Relaxed structures from a DFT study of a vacancy of O in InGaZnO4 (P2/m)

They can include metastable forms and reference structures, such as a clean host or a free molecule. Learned potentials proposed many of the starting structures, and made any amorphous part.

A periodic cell (Ga24In24O95Zn24), relaxed in HSE06:
167
Lattice="-6.6269 -7.6318 8.5523 -6.6422 7.5823 -8.6074 -3.3892 -9.5682 -8.6349" pbc="T T T"
O -9.959 -1.959 -14.953
Ga -8.34 -2.932 -14.741
O -13.348 -5.803 -12.826
O -6.707 -5.781 -12.792
O -8.36 -2.924 -12.796
O -9.983 -0.081 -12.819
O -10.005 -5.773 -12.692
O -11.649 -2.916 -12.687
O -8.313 2.81 -12.661
In -11.682 -4.841 -11.696
In -8.36 -4.828 -11.684
In -10.009 -1.974 -11.67
In -6.69 -1.961 -11.673
In -8.334 0.896 -11.658
O -11.709 -6.761 -10.705
O -6.718 -3.878 -10.672
O -8.365 -1.024 -10.67
O -8.366 -6.729 -10.558
O -10.012 -3.874 -10.56
Zn -11.682 -6.741 -8.719
Zn -5.043 -6.713 -8.667
Zn -6.691 -3.854 -8.692
Zn -8.344 -0.999 -8.682
Ga -13.351 -9.628 -8.645
Ga -6.735 -9.61 -8.604
Ga -14.995 -6.761 -8.641
Ga -8.379 -6.735 -8.62
Ga -10.032 -3.868 -8.616
Ga -5.022 -0.993 -8.591
Ga -6.676 1.852 -8.581
O -13.389 -7.747 -8.44
O -6.767 -7.717 -8.397
O -8.413 -4.847 -8.408
O -10.074 -1.979 -8.427
O -6.715 3.735 -8.382
O -9.976 -7.666 -8.323
O -11.625 -4.804 -8.328
O -4.977 -4.765 -8.282
O -6.628 -1.914 -8.297
O -8.291 0.942 -8.299
O -13.362 -9.643 -6.48
O -6.762 -9.637 -6.471
O -15.016 -6.768 -6.494
O -8.404 -6.746 -6.461
O -10.058 -3.863 -6.476
O -3.385 -3.833 -6.45
O -11.707 -0.977 -6.465
O -9.96 -9.565 -6.375
O -11.605 -6.69 -6.37
O -13.247 -3.821 -6.359
O -8.273 -0.958 -6.353
O -5.041 -1.005 -6.446
O -6.702 1.824 -6.435
O -8.365 4.675 -6.43
O -4.958 -6.67 -6.341
O -6.613 -3.803 -6.334
O -9.967 1.872 -6.342
O -4.908 4.75 -6.303
Ga -8.366 -10.569 -6.163
Ga -10.002 -7.681 -6.18
Ga -3.344 -7.653 -6.157
Ga -11.644 -4.807 -6.16
Ga -4.987 -4.771 -6.173
Ga -6.65 -1.916 -6.159
Zn -11.657 -10.588 -6.096
Zn -5.042 -10.534 -6.067
Zn -13.313 -7.7 -6.095
Zn -6.69 -7.683 -6.115
Zn -8.346 -4.794 -6.113
Zn -10.006 -1.919 -6.068
Ga -8.328 0.924 -6.139
Zn -3.312 -1.883 -6.038
Zn -4.954 0.933 -6.043
Zn -6.642 3.767 -6.046
O -8.358 -10.539 -4.22
O -10.016 -7.689 -4.234
O -11.643 -4.824 -4.215
O -4.987 -4.782 -4.233
O -13.295 -1.963 -4.213
O -6.659 -1.911 -4.212
O -8.316 0.914 -4.196
O -10.001 -13.41 -4.112
O -11.641 -10.536 -4.109
O -13.29 -7.672 -4.108
O -6.657 -7.673 -4.13
O -8.325 -4.783 -4.126
O -9.95 -1.941 -4.081
O -11.624 0.921 -4.089
O -4.963 0.945 -4.054
O -3.316 -1.911 -4.049
In -8.349 -6.724 -3.179
In -4.992 -6.71 -3.178
In -6.659 -3.821 -3.179
In -11.667 -12.451 -3.118
In -8.359 -12.441 -3.113
In -10 -9.584 -3.091
In -6.687 -9.566 -3.086
In -11.648 -6.724 -3.091
In -13.295 -3.869 -3.104
In -9.975 -3.861 -3.079
In -3.344 -3.832 -3.055
In -11.628 -1.002 -3.093
In -8.313 -0.991 -3.068
In -4.99 -0.975 -3.053
In -9.965 1.859 -3.087
In -6.644 1.875 -3.067
In -1.675 -0.965 -3.029
In -3.322 1.886 -3.031
O -11.705 -14.35 -2.091
O -6.715 -11.483 -2.099
O -8.353 -8.606 -2.1
O -9.979 -5.79 -2.095
O -3.394 -5.764 -2.073
O -6.651 -5.744 -2.112
O -11.65 -2.925 -2.093
O -5.042 -2.913 -2.075
O -6.671 -0.042 -2.065
O -8.349 -14.338 -1.976
O -10.001 -11.486 -1.981
O -11.651 -8.629 -1.985
O -5.022 -8.568 -1.961
O -13.297 -5.774 -1.977
O -8.282 -2.917 -1.959
O -9.96 -0.045 -1.957
O -1.677 -2.877 -1.926
O -3.339 -0.023 -1.909
Ga -6.661 -5.749 -0.271
Zn -6.683 -11.461 -0.111
Zn -8.318 -8.576 -0.094
Zn -9.943 -5.772 -0.09
Zn -3.359 -5.735 -0.077
Zn -11.62 -2.915 -0.106
Zn -5.002 -2.905 -0.08
Zn -13.269 -0.067 -0.085
Zn -6.644 -0.039 -0.076
Ga -9.996 -11.471 -0.036
Ga -5.04 -8.586 -0.01
Ga -8.31 -2.928 -0.008
Ga -1.688 -2.883 0.02
O -10.028 -9.584 0.146
O -8.393 -12.46 0.162
O -11.679 -6.741 0.157
O -5.126 -6.68 0.225
O -6.703 -3.955 0.223
O -8.355 -1.046 0.188
O -1.725 -1.004 0.223
O -9.956 -15.269 0.261
O -6.626 -9.525 0.274
O -8.175 -6.622 0.281
O -9.915 -3.832 0.273
O -3.29 -3.802 0.3
O -11.558 -0.982 0.297
O -4.947 -0.975 0.311
O -8.299 -2.965 2.142
O -8.231 -8.502 2.241
O -9.838 -5.734 2.238
O -4.965 -2.892 2.27
Ga -6.649 -9.514 2.449
Zn -8.319 -12.407 2.51
Ga -8.097 -6.575 2.485
Zn -5.189 -6.583 2.523
Zn -6.652 -4.069 2.526
Ga -9.919 -3.859 2.451
Ga -3.332 -3.829 2.472
O -8.291 -6.689 4.449
In -6.636 -5.736 5.571
O -6.648 -7.665 6.54

A periodic cell (Ga24In24O95Zn24, charge +1, net moment 1 μB), relaxed in HSE06:
167
Lattice="-6.6269 -7.6318 8.5523 -6.6422 7.5823 -8.6074 -3.3892 -9.5682 -8.6349" pbc="T T T"
O -9.953 -1.943 -14.929
Ga -8.345 -2.911 -14.718
O -13.339 -5.793 -12.853
O -6.711 -5.785 -12.791
O -8.362 -2.937 -12.766
O -10.011 -0.069 -12.772
O -10.003 -5.783 -12.694
O -11.652 -2.92 -12.693
O -8.316 2.82 -12.655
In -8.368 -4.852 -11.664
In -11.679 -4.838 -11.711
In -10.012 -1.978 -11.676
In -6.682 -2.037 -11.637
In -8.391 0.937 -11.648
O -11.72 -6.766 -10.728
O -6.714 -3.918 -10.653
O -8.303 -0.989 -10.732
O -8.374 -6.749 -10.552
O -10.018 -3.884 -10.559
Zn -11.67 -6.737 -8.773
Zn -5.034 -6.728 -8.677
Zn -6.689 -3.883 -8.66
Zn -8.329 -1.009 -8.699
Ga -6.719 -9.588 -8.615
Ga -8.378 -6.743 -8.606
Ga -10.023 -3.89 -8.613
Ga -5.039 -1.003 -8.592
Ga -6.677 1.847 -8.594
O -13.402 -7.737 -8.429
O -6.76 -7.705 -8.409
O -8.414 -4.863 -8.411
O -10.041 -2.001 -8.447
O -6.71 3.727 -8.426
O -9.997 -7.648 -8.296
O -11.622 -4.832 -8.303
O -4.976 -4.793 -8.29
O -6.633 -1.933 -8.328
O -8.28 0.926 -8.324
O -6.738 -9.603 -6.465
O -8.4 -6.753 -6.45
O -10.047 -3.896 -6.465
O -11.682 -1.049 -6.478
O -5.055 -1.011 -6.458
O -6.693 1.838 -6.461
O -13.376 -9.602 -6.357
O -9.957 -9.552 -6.353
O -15.004 -6.778 -6.365
O -3.401 -3.859 -6.443
O -13.252 -3.846 -6.359
O -8.256 -0.967 -6.356
O -9.902 1.891 -6.351
O -8.332 4.695 -6.45
Zn -13.317 -7.686 -6.281
O -11.636 -6.715 -6.267
O -4.955 -6.678 -6.329
O -6.613 -3.819 -6.348
O -4.924 4.778 -6.307
Ga -8.34 -10.521 -6.166
Ga -11.646 -4.816 -6.151
Ga -8.293 0.914 -6.155
Zn -11.669 -10.544 -6.088
Zn -5.031 -10.518 -6.073
Ga -9.997 -7.675 -6.147
Zn -6.682 -7.666 -6.069
Ga -3.345 -7.646 -6.114
Zn -8.335 -4.811 -6.065
Ga -4.997 -4.793 -6.134
Zn -9.974 -1.958 -6.078
Ga -6.649 -1.939 -6.135
Zn -3.349 -1.926 -6.038
Zn -4.991 0.921 -6.036
Zn -6.634 3.776 -6.044
O -8.347 -10.525 -4.222
O -10.008 -7.673 -4.201
O -11.646 -4.822 -4.204
O -5.011 -4.79 -4.192
O -13.298 -1.962 -4.228
O -6.652 -1.938 -4.197
O -8.295 0.909 -4.216
O -9.994 -13.386 -4.121
O -11.641 -10.538 -4.093
O -6.658 -7.649 -4.082
O -8.304 -4.787 -4.081
O -9.948 -1.938 -4.094
O -3.323 -1.905 -4.056
O -11.604 0.908 -4.116
O -4.965 0.936 -4.057
In -11.66 -12.472 -3.105
In -8.348 -12.431 -3.13
In -9.991 -9.587 -3.097
In -6.681 -9.569 -3.084
In -11.605 -6.697 -3.062
In -8.32 -6.707 -3.082
In -5.029 -6.695 -3.069
In -13.295 -3.856 -3.104
In -9.968 -3.842 -3.077
In -6.662 -3.84 -3.071
In -3.357 -3.814 -3.058
In -11.632 -1.004 -3.118
In -8.301 -0.99 -3.097
In -9.954 1.865 -3.148
In -6.64 1.869 -3.069
In -4.993 -0.973 -3.048
In -1.675 -0.962 -3.043
In -3.323 1.881 -3.038
O -11.683 -14.385 -2.113
O -6.711 -11.497 -2.095
O -8.357 -8.63 -2.093
O -9.984 -5.759 -2.079
O -3.393 -5.732 -2.054
O -11.652 -2.908 -2.094
O -5.026 -2.888 -2.06
O -6.677 -0.039 -2.061
O -8.342 -14.348 -2.024
O -9.994 -11.497 -1.986
O -11.686 -8.616 -2.029
O -5.011 -8.605 -1.956
O -13.303 -5.807 -2.028
O -6.665 -5.743 -1.954
O -8.31 -2.876 -1.953
O -9.96 -0.026 -1.996
O -1.678 -2.867 -1.934
O -3.324 -0.017 -1.924
Ga -8.368 -14.339 -0.123
Zn -6.681 -11.48 -0.11
Zn -8.331 -8.618 -0.105
Zn -9.972 -5.752 -0.087
Zn -3.353 -5.727 -0.066
Zn -11.624 -2.895 -0.103
Zn -4.997 -2.872 -0.074
Ga -9.967 -0.051 -0.096
Zn -6.646 -0.02 -0.074
Ga -10.011 -11.494 -0.042
Ga -5.024 -8.614 -0.014
Ga -6.677 -5.75 -0.01
Ga -8.325 -2.892 -0.008
Ga -1.679 -2.87 0.01
O -10.059 -9.609 0.124
O -11.695 -6.755 0.117
O -8.398 -12.487 0.175
O -5.066 -6.729 0.192
O -6.715 -3.866 0.191
O -8.378 -1 0.206
O -1.71 -0.985 0.212
O -9.929 -15.255 0.281
O -6.623 -9.545 0.279
O -8.271 -6.681 0.285
O -9.922 -3.813 0.286
O -3.284 -3.787 0.312
O -11.539 -0.948 0.307
O -4.939 -0.932 0.314
O -6.698 -5.764 2.142
O -8.345 -2.906 2.147
O -8.26 -8.575 2.229
O -9.909 -5.716 2.232
O -4.916 -2.833 2.264
Ga -6.646 -9.545 2.434
Ga -8.295 -6.692 2.437
Ga -3.299 -3.803 2.446
Zn -8.327 -12.411 2.51
Zn -4.987 -6.687 2.504
Ga -9.941 -3.832 2.452
Zn -6.635 -3.826 2.526
O -8.306 -6.7 4.381
In -6.635 -5.743 5.487
O -6.646 -7.646 6.513
Zn -6.619 -7.628 8.502

A periodic cell (Ga24In24O95Zn24, charge +2), relaxed in HSE06:
167
Lattice="-6.6269 -7.6318 8.5523 -6.6422 7.5823 -8.6074 -3.3892 -9.5682 -8.6349" pbc="T T T"
O -9.87 -1.996 -15.037
Ga -8.385 -2.942 -14.458
O -6.732 -5.733 -12.804
O -9.977 -0.119 -12.816
O -9.977 -5.747 -12.685
O -11.614 -2.88 -12.702
O -8.33 2.762 -12.682
O -8.356 -2.923 -12.636
In -11.656 -4.79 -11.705
In -8.348 0.871 -11.655
In -8.357 -4.849 -11.57
In -10.027 -1.957 -11.576
In -6.673 -1.956 -11.507
O -11.73 -6.749 -10.749
O -6.705 -3.898 -10.6
O -8.376 -1.008 -10.603
O -8.364 -6.755 -10.546
O -10.027 -3.877 -10.517
O -6.698 1.831 -10.514
Ga -14.98 -6.785 -8.7
Zn -11.672 -6.748 -8.746
Zn -5.03 -6.736 -8.69
Ga -6.715 -9.59 -8.625
O -13.372 -7.803 -8.596
Ga -8.375 -6.75 -8.593
Ga -10.028 -3.879 -8.574
Zn -6.682 -3.886 -8.616
Zn -8.355 -1 -8.63
Ga -6.685 1.862 -8.578
Ga -8.318 4.707 -8.603
Ga -5.014 -0.989 -8.537
O -6.753 -7.71 -8.403
O -8.425 -4.864 -8.397
O -10.067 -1.992 -8.385
O -6.697 3.743 -8.373
Ga -13.362 -9.624 -8.337
O -9.983 -7.666 -8.341
O -11.617 -4.825 -8.292
O -4.961 -4.806 -8.282
O -6.639 -1.915 -8.263
O -8.299 0.944 -8.222
O -6.739 -9.614 -6.467
O -14.972 -6.82 -6.523
O -8.407 -6.765 -6.457
O -8.333 4.712 -6.451
O -13.448 -9.673 -6.444
O -9.985 -9.561 -6.376
O -11.624 -6.73 -6.371
O -13.253 -3.857 -6.355
O -10.048 -3.875 -6.411
O -6.604 -3.85 -6.362
O -3.385 -3.889 -6.44
O -11.693 -1.037 -6.401
O -5.034 -1.005 -6.446
O -6.712 1.851 -6.377
O -4.919 4.864 -6.388
O -4.932 -6.711 -6.337
Ga -8.35 -10.514 -6.17
Ga -3.318 -7.672 -6.157
Ga -11.646 -4.833 -6.158
Ga -6.623 -1.96 -6.178
O -8.263 -0.976 -6.238
O -9.925 1.909 -6.199
Zn -5.023 -10.511 -6.086
Ga -10.003 -7.681 -6.142
Zn -6.677 -7.673 -6.085
Zn -8.335 -4.824 -6.063
Ga -4.982 -4.822 -6.149
Zn -3.331 -1.945 -6.056
Ga -8.311 0.924 -6.139
Zn -11.638 -10.556 -5.979
Zn -13.308 -7.666 -5.981
Zn -10.002 -1.945 -6.01
Zn -4.987 0.938 -6.039
Zn -6.636 3.796 -6.045
O -6.701 -13.253 -4.268
O -8.368 -10.503 -4.223
O -10.01 -7.681 -4.202
O -11.646 -4.857 -4.219
O -5.004 -4.821 -4.204
O -13.34 -2.004 -4.218
O -6.57 -2.004 -4.236
O -9.995 -13.372 -4.111
O -6.662 -7.646 -4.096
O -8.307 -4.786 -4.078
O -3.331 -1.941 -4.07
O -8.349 0.885 -4.133
O -4.972 0.935 -4.052
O -11.668 -10.509 -4.042
O -13.284 -7.719 -4.046
O -11.516 0.827 -3.95
O -9.984 -1.833 -3.947
In -9.95 2.037 -3.272
In -8.166 -1.072 -3.249
In -11.672 -12.448 -3.085
In -8.368 -12.385 -3.095
In -9.995 -9.565 -3.057
In -6.685 -9.556 -3.103
In -11.642 -6.727 -3.057
In -8.33 -6.716 -3.083
In -5.009 -6.719 -3.108
In -13.333 -3.928 -3.127
In -9.98 -3.875 -3.079
In -6.633 -3.89 -3.063
In -3.348 -3.855 -3.072
In -1.723 -0.978 -3.073
In -6.632 1.884 -3.06
In -3.322 1.894 -3.068
In -11.777 -1.095 -3.032
In -4.963 -0.988 -3.046
O -11.703 -14.367 -2.125
O -6.697 -11.463 -2.094
O -8.344 -8.623 -2.075
O -9.992 -5.78 -2.069
O -3.382 -5.775 -2.073
O -11.691 -3.018 -2.126
O -5.011 -2.913 -2.056
O -6.694 -0.066 -2.104
O -8.326 -14.33 -2.039
O -10.002 -11.478 -1.969
O -6.651 -5.77 -1.953
O -8.292 -2.879 -1.996
O -11.633 -8.616 -1.924
O -5.033 -8.588 -1.935
O -1.692 -2.895 -1.933
O -3.336 -0.014 -1.934
O -11.419 -0.891 -0.395
Zn -6.673 -11.47 -0.105
Zn -8.322 -8.608 -0.088
Zn -9.973 -5.745 -0.082
Zn -3.356 -5.742 -0.107
Zn -11.613 -2.879 -0.137
Ga -8.323 -2.88 -0.05
Zn -4.996 -2.877 -0.071
Zn -13.238 -0.062 -0.144
Zn -6.643 -0.022 -0.105
Ga -9.995 -11.502 -0.024
Ga -5.03 -8.599 0.008
Ga -6.663 -5.751 -0.014
O -8.38 -12.492 0.146
O -8.4 -0.978 0.056
O -9.934 -15.281 0.234
O -10.032 -9.616 0.178
O -11.701 -6.729 0.193
O -5.053 -6.721 0.232
O -6.727 -3.87 0.186
O -1.702 -0.989 0.208
O -6.614 -9.534 0.317
O -8.259 -6.664 0.317
O -9.916 -3.794 0.276
O -3.278 -3.818 0.335
O -4.94 -0.93 0.296
O -8.343 -2.857 2.125
O -6.669 -5.76 2.2
O -9.903 -5.677 2.242
O -4.935 -2.82 2.238
O -8.256 -8.563 2.251
Ga -6.658 -9.554 2.439
Ga -8.289 -6.674 2.439
Ga -9.936 -3.798 2.438
Ga -3.308 -3.773 2.414
Zn -8.314 -12.449 2.486
Zn -6.643 -3.815 2.531
Zn -4.987 -6.695 2.584
O -8.311 -6.683 4.376
In -6.641 -5.725 5.507
O -6.749 -7.635 6.475

A periodic cell (Ga24In24O95Zn24, charge +1, net moment 1 μB), relaxed in HSE06:
167
Lattice="-6.6269 -7.6318 8.5523 -6.6422 7.5823 -8.6074 -3.3892 -9.5682 -8.6349" pbc="T T T"
O -9.896 -1.984 -14.989
Ga -8.377 -2.934 -14.501
O -13.343 -5.774 -12.842
O -6.724 -5.745 -12.799
O -9.989 -0.103 -12.797
O -9.974 -5.749 -12.691
O -11.625 -2.901 -12.691
O -8.355 -2.919 -12.661
O -8.326 2.779 -12.67
In -11.667 -4.823 -11.708
In -8.357 -4.845 -11.59
In -10.028 -1.963 -11.589
In -8.348 0.883 -11.642
In -6.677 -1.956 -11.532
O -11.699 -6.753 -10.722
O -6.704 -3.896 -10.614
O -8.376 -1.011 -10.612
O -8.357 -6.75 -10.547
O -10.026 -3.885 -10.527
Ga -14.998 -6.784 -8.678
Zn -11.667 -6.753 -8.734
Zn -5.035 -6.733 -8.688
Ga -6.717 -9.592 -8.626
Ga -8.368 -6.748 -8.598
Ga -10.029 -3.889 -8.585
Zn -6.683 -3.879 -8.628
Zn -8.347 -1.003 -8.63
Ga -5.019 -0.997 -8.553
Ga -6.672 1.868 -8.583
O -13.379 -7.781 -8.541
Ga -13.357 -9.618 -8.369
O -6.752 -7.713 -8.403
O -8.416 -4.865 -8.404
O -10.07 -2.002 -8.402
O -6.703 3.754 -8.389
O -9.972 -7.665 -8.315
O -11.625 -4.826 -8.298
O -4.969 -4.803 -8.279
O -6.629 -1.924 -8.282
O -8.282 0.947 -8.266
O -6.737 -9.611 -6.456
O -14.991 -6.809 -6.503
O -8.396 -6.761 -6.452
O -13.432 -9.661 -6.443
O -9.973 -9.563 -6.363
O -11.619 -6.728 -6.364
O -13.256 -3.856 -6.358
O -10.046 -3.893 -6.443
O -3.393 -3.883 -6.432
O -11.698 -1.039 -6.444
O -5.047 -1.009 -6.436
O -6.689 1.862 -6.435
O -8.342 4.701 -6.433
O -4.919 4.846 -6.353
O -4.944 -6.697 -6.322
O -6.608 -3.832 -6.346
O -8.267 -0.967 -6.323
O -9.92 1.897 -6.308
Ga -8.343 -10.523 -6.164
Ga -11.647 -4.832 -6.164
Ga -8.294 0.932 -6.167
Zn -5.027 -10.518 -6.075
Ga -9.995 -7.68 -6.148
Zn -6.677 -7.673 -6.072
Ga -3.333 -7.666 -6.137
Zn -8.333 -4.82 -6.065
Ga -4.991 -4.81 -6.136
Zn -9.994 -1.952 -6.059
Ga -6.644 -1.944 -6.148
Zn -3.34 -1.941 -6.051
Zn -11.642 -10.555 -6.001
Zn -13.314 -7.668 -5.998
Zn -4.986 0.936 -6.046
Zn -6.634 3.796 -6.047
O -8.359 -10.523 -4.218
O -10.005 -7.683 -4.206
O -11.65 -4.851 -4.225
O -5.013 -4.805 -4.194
O -13.324 -1.988 -4.23
O -6.648 -1.954 -4.207
O -8.283 0.927 -4.212
O -10.002 -13.373 -4.115
O -11.665 -10.514 -4.055
O -13.291 -7.708 -4.053
O -6.658 -7.651 -4.084
O -8.305 -4.794 -4.083
O -3.332 -1.929 -4.066
O -4.96 0.94 -4.062
O -9.974 -1.902 -4.046
O -11.573 0.874 -4.046
In -9.938 1.912 -3.157
In -11.67 -12.45 -3.09
In -8.356 -12.424 -3.102
In -9.993 -9.577 -3.072
In -6.685 -9.567 -3.095
In -11.642 -6.727 -3.071
In -8.329 -6.715 -3.083
In -5.015 -6.706 -3.088
In -13.318 -3.903 -3.122
In -9.982 -3.869 -3.097
In -6.658 -3.857 -3.07
In -3.351 -3.844 -3.063
In -11.712 -1.055 -3.095
In -8.266 -0.997 -3.147
In -4.985 -0.981 -3.061
In -1.706 -0.973 -3.067
In -6.626 1.884 -3.073
In -3.32 1.89 -3.062
O -11.7 -14.37 -2.121
O -6.703 -11.483 -2.097
O -8.349 -8.629 -2.081
O -9.997 -5.775 -2.082
O -3.383 -5.761 -2.062
O -11.673 -2.972 -2.131
O -5.022 -2.9 -2.064
O -6.671 -0.042 -2.083
O -8.347 -14.347 -2.01
O -9.998 -11.488 -1.973
O -13.307 -5.785 -1.971
O -6.662 -5.753 -1.955
O -8.316 -2.884 -1.976
O -11.631 -8.622 -1.942
O -5.035 -8.595 -1.938
O -1.688 -2.882 -1.938
O -3.333 -0.017 -1.933
O -11.482 -0.921 -0.168
Zn -6.681 -11.48 -0.11
Zn -8.33 -8.613 -0.095
Zn -9.975 -5.748 -0.096
Zn -3.354 -5.732 -0.081
Zn -11.616 -2.884 -0.138
Zn -4.995 -2.876 -0.078
Zn -6.637 -0.02 -0.097
Ga -10.001 -11.503 -0.029
Ga -5.037 -8.606 0.006
Ga -6.673 -5.748 -0.015
Ga -8.33 -2.886 -0.039
Ga -1.68 -2.871 0.002
O -8.386 -0.986 0.103
O -8.391 -12.489 0.158
O -10.039 -9.619 0.177
O -11.69 -6.742 0.174
O -5.065 -6.723 0.208
O -6.723 -3.863 0.187
O -1.708 -0.988 0.215
O -9.952 -15.281 0.26
O -6.627 -9.544 0.3
O -8.269 -6.671 0.298
O -9.923 -3.805 0.289
O -3.282 -3.795 0.319
O -4.936 -0.935 0.313
O -8.344 -2.87 2.133
O -8.261 -8.565 2.242
O -6.688 -5.756 2.163
O -9.902 -5.686 2.242
O -4.923 -2.832 2.262
Ga -6.658 -9.554 2.432
Ga -8.294 -6.679 2.436
Ga -9.939 -3.807 2.442
Ga -3.306 -3.797 2.448
Zn -8.32 -12.441 2.5
Zn -4.989 -6.685 2.541
Zn -6.64 -3.818 2.529
O -8.311 -6.688 4.374
In -6.64 -5.729 5.5
O -6.708 -7.643 6.476
Zn -6.61 -7.64 8.468

A periodic cell (Ga24In24O95Zn24, charge +2), relaxed in HSE06:
167
Lattice="-6.6269 -7.6318 8.5523 -6.6422 7.5823 -8.6074 -3.3892 -9.5682 -8.6349" pbc="T T T"
O -9.939 -1.941 -14.913
Ga -8.335 -2.905 -14.664
O -13.326 -5.78 -12.893
O -6.709 -5.811 -12.78
O -10.016 -5.812 -12.685
O -8.442 -3.024 -12.715
O -11.67 -2.936 -12.683
In -8.497 0.982 -11.773
In -11.687 -4.846 -11.702
In -6.695 -2.155 -11.725
In -8.386 -4.9 -11.629
In -10.037 -1.997 -11.644
O -8.217 -0.935 -10.895
O -11.753 -6.787 -10.735
O -6.714 -3.969 -10.645
O -8.378 -6.777 -10.527
O -10.037 -3.906 -10.536
Zn -11.658 -6.729 -8.788
Zn -8.314 -1.001 -8.813
Zn -16.617 -9.597 -8.71
Zn -6.688 -3.894 -8.652
Ga -6.706 -9.584 -8.593
Ga -8.375 -6.749 -8.577
Zn -5.002 -6.743 -8.64
Ga -10.026 -3.895 -8.596
Ga -11.673 -1.043 -8.609
Ga -5.062 -1.011 -8.64
Ga -6.685 1.833 -8.646
Ga -8.305 4.722 -8.597
O -10.014 -1.99 -8.49
O -6.7 3.706 -8.503
O -13.432 -7.754 -8.414
O -6.746 -7.699 -8.385
O -8.415 -4.87 -8.398
O -6.65 -1.932 -8.38
O -8.281 0.913 -8.367
O -10.006 -7.64 -8.283
O -11.629 -4.842 -8.293
O -4.97 -4.804 -8.292
O -6.726 -9.608 -6.463
O -10.056 -3.894 -6.472
O -3.394 -3.846 -6.465
O -11.682 -1.067 -6.503
O -5.058 -0.994 -6.508
O -6.668 1.83 -6.518
O -8.3 4.689 -6.48
Zn -13.326 -7.693 -6.368
O -8.406 -6.756 -6.43
O -6.606 -3.807 -6.37
O -8.246 -0.968 -6.364
O -9.884 1.89 -6.369
O -9.966 -9.539 -6.335
O -4.932 -6.676 -6.332
O -13.249 -3.861 -6.337
O -4.928 4.784 -6.31
Ga -8.342 -10.509 -6.171
O -11.653 -6.72 -6.242
Ga -6.644 -1.931 -6.151
Ga -8.274 0.909 -6.201
Zn -11.677 -10.534 -6.067
Zn -5.019 -10.525 -6.061
Ga -10.009 -7.666 -6.118
Zn -6.67 -7.665 -6.064
Ga -3.327 -7.649 -6.059
Ga -11.646 -4.824 -6.126
Zn -8.332 -4.804 -6.068
Ga -4.993 -4.787 -6.132
Zn -9.959 -1.953 -6.104
Zn -3.364 -1.918 -6.022
Zn -4.995 0.916 -6.003
Zn -6.622 3.757 -6.029
O -13.386 -9.548 -5.928
O -14.955 -6.818 -5.893
O -8.266 0.912 -4.256
O -8.352 -10.511 -4.227
O -10.035 -7.649 -4.166
O -11.632 -4.836 -4.17
O -5.019 -4.778 -4.194
O -13.305 -1.955 -4.235
O -6.632 -1.932 -4.213
O -11.607 0.895 -4.169
O -9.999 -13.4 -4.139
O -11.593 -10.607 -4.063
O -6.674 -7.651 -4.079
O -3.488 -7.693 -4.115
O -8.3 -4.767 -4.084
O -9.945 -1.937 -4.119
O -1.705 -4.68 -4.036
O -3.337 -1.88 -4.048
O -4.968 0.935 -4.04
In -9.941 1.867 -3.261
In -8.347 -12.423 -3.192
In -11.642 -1.008 -3.166
In -8.285 -0.989 -3.156
In -11.641 -12.516 -3.067
In -9.995 -9.595 -3.077
In -6.692 -9.575 -3.076
In -8.312 -6.698 -3.09
In -13.298 -3.848 -3.096
In -9.953 -3.811 -3.068
In -6.665 -3.826 -3.068
In -5.071 -6.689 -3.039
In -3.379 -3.781 -3.04
In -4.996 -0.962 -3.022
In -1.672 -0.958 -3.024
In -6.647 1.858 -3.048
In -3.317 1.871 -3.015
In -11.522 -6.645 -2.928
O -11.65 -14.427 -2.087
O -8.325 -14.362 -2.112
O -6.733 -11.518 -2.093
O -11.764 -8.615 -2.132
O -8.368 -8.623 -2.093
O -13.344 -5.873 -2.141
O -3.423 -5.713 -2.059
O -11.649 -2.885 -2.089
O -9.958 -0.011 -2.079
O -9.958 -11.534 -1.969
O -9.909 -5.703 -2.033
O -5.043 -2.874 -2.042
O -6.7 -0.044 -2.048
O -5.036 -8.618 -1.933
O -6.679 -5.725 -1.942
O -8.307 -2.832 -1.943
O -1.68 -2.847 -1.928
O -3.32 -0.016 -1.904
Ga -8.353 -14.341 -0.276
Ga -9.962 -0.041 -0.239
Zn -6.682 -11.498 -0.11
Zn -8.341 -8.626 -0.104
Zn -3.356 -5.722 -0.078
Zn -11.62 -2.873 -0.087
Zn -5.004 -2.86 -0.058
Zn -6.654 -0.007 -0.059
Ga -10.005 -11.508 -0.031
O -11.698 -6.761 -0.029
Zn -9.961 -5.738 -0.037
Ga -6.687 -5.741 0
Ga -8.336 -2.868 0.007
O -10.086 -9.612 0.053
O -8.385 -12.554 0.239
O -5.072 -6.726 0.196
O -6.727 -3.851 0.202
O -1.681 -0.969 0.218
O -6.636 -9.567 0.286
O -8.269 -6.692 0.298
O -9.927 -3.795 0.293
O -3.28 -3.777 0.309
O -8.421 -0.952 0.26
O -4.943 -0.915 0.324
O -9.835 -15.223 0.362
O -11.468 -0.902 0.375
O -6.708 -5.761 2.142
O -8.358 -2.89 2.146
O -8.273 -8.59 2.217
O -9.926 -5.721 2.211
O -4.914 -2.825 2.261
Ga -6.655 -9.558 2.423
Ga -8.301 -6.704 2.425
Ga -3.285 -3.795 2.406
Zn -8.327 -12.423 2.514
Zn -4.986 -6.69 2.452
Ga -9.945 -3.831 2.466
Zn -6.643 -3.817 2.51
O -8.316 -6.713 4.373
In -6.638 -5.765 5.431
O -6.617 -7.634 6.529
